Relaxed surfaces of MoSi2 (I4/mmm)

Miller indices refer to the conventional cell with roughly a = 3.2 Å, c = 7.8 Å. A slab's termination, or an adsorbate's site, needn't be the most stable one. Unless it was free, the lattice is the bulk crystal's, which may come from another functional.

A (110) slab with CO added as an adsorbate (CMo12OSi24), relaxed in RPBE with the first 18 atoms held:
38
Lattice="-6.8428 3.9558 0 -0.0088 -7.9115 0 0 0 21.4338" pbc="T T F"
Si -4.599 -2.619 6.046
Si -0.034 -2.619 6.046
Si -6.818 -1.337 6.046
Si -2.253 -1.337 6.046
Si -2.312 1.337 6.046
Si -4.531 2.619 6.046
Mo -2.287 -3.956 6.134
Mo -4.565 0 6.134
Mo 0 0 6.134
Si -1.157 -4.609 8.306
Si -3.416 -3.303 8.306
Mo -5.708 -1.978 8.342
Mo -1.143 -1.978 8.342
Si -3.435 -0.653 8.306
Si -5.694 0.653 8.306
Si -1.13 0.653 8.306
Mo -3.421 1.978 8.342
Si -5.713 3.303 8.306
Si -2.299 -6.583 10.63
Si -4.557 -5.278 10.632
Mo -2.277 -3.94 10.606
Si -4.581 -2.634 10.63
Si -6.838 -1.329 10.632
Si -2.289 -1.316 10.609
Mo -4.564 0 10.585
Mo -0.009 -0.016 10.606
Si -6.839 1.315 10.609
Mo -3.425 -5.928 12.799
Mo -5.711 -1.985 12.799
Si -1.114 -7.258 12.898
Si -5.732 -4.589 12.898
Si -1.18 -4.61 12.898
Si -3.405 -3.324 12.898
Mo -1.143 -1.978 12.859
Si -3.468 -0.634 12.894
Si -5.659 0.633 12.893
C -1.146 -1.976 14.894
O -1.151 -1.974 16.059
